Relaxed point defects in LuSeCdAs (P3m1)

Each is one defect in a periodic cell, named by the atoms that it adds and removes. Nearby atoms may have rearranged, and its site needn't be the most stable one. Unless it was free, the lattice is the bulk crystal's, which may come from another functional.

One Se vacancy (As18Cd18Lu18Se17), relaxed in r2SCAN+rVV10:
71
Lattice="-12.3943 0 0 6.1972 -10.7338 0 -18.5915 10.7338 13.7466" pbc="T T T"
Lu 0 -7.17 0.027
Lu -4.054 -7.111 0.004
Lu 4.054 -7.111 0.004
Lu -10.316 -3.571 0.027
Lu -6.197 -3.567 0.021
Lu -2.078 -3.571 0.027
Lu 0 -0.089 0.004
Lu -8.253 -0.006 0.021
Lu -4.141 -0.006 0.021
Se -2.067 -8.353 1.5
Se 2.067 -8.353 1.5
Se -8.258 -4.77 1.5
Se -4.136 -4.77 1.5
Se 0 -4.771 1.473
Se -10.326 -1.189 1.5
Se -6.197 -1.193 1.499
Se -2.069 -1.189 1.5
Cd -6.197 -8.349 2.967
Cd -12.394 -4.771 4.094
Cd -8.245 -4.794 4.133
Cd -4.149 -4.794 4.133
Cd -14.449 -1.165 4.133
Cd -10.34 -1.165 4.133
Cd -6.197 -1.193 4.122
Cd -16.497 2.381 4.133
Cd -8.292 2.381 4.133
As -6.197 -6.09 5.167
As -14.35 1.256 5.167
As -10.438 1.256 5.167
As -10.343 -5.955 5.301
As -2.051 -5.955 5.301
As -12.394 -2.402 5.301
As -8.272 -2.391 5.276
As -4.122 -2.391 5.276
As -6.197 1.204 5.276
Lu -6.197 -3.624 6.83
Lu -16.486 0.023 6.83
Lu -12.394 0.045 6.814
Lu -8.303 0.023 6.83
Lu -14.421 3.555 6.814
Lu -10.368 3.555 6.814
Lu -14.469 -3.573 6.9
Lu -10.319 -3.573 6.9
Lu -18.591 3.567 6.9
Se -18.591 -1.193 8.296
Se -14.446 -1.163 8.349
Se -10.342 -1.163 8.349
Se -20.69 2.382 8.349
Se -16.493 2.382 8.349
Se -22.742 5.936 8.349
Se -14.441 5.936 8.349
Se -12.394 2.385 8.356
Se -18.591 5.963 8.375
Cd -18.591 -1.193 10.897
Cd -12.394 2.385 10.949
Cd -14.467 -1.166 10.955
Cd -10.321 -1.166 10.955
Cd -20.677 2.365 10.955
Cd -16.506 2.365 10.955
Cd -22.75 5.956 10.955
Cd -18.591 5.963 10.965
Cd -14.433 5.956 10.955
As -18.591 1.188 12.145
As -26.851 8.351 12.145
As -22.727 8.351 12.145
As -22.756 1.212 12.239
As -14.427 1.212 12.239
As -24.789 4.733 12.239
As -20.663 4.767 12.159
As -16.52 4.767 12.159
As -18.591 8.355 12.159
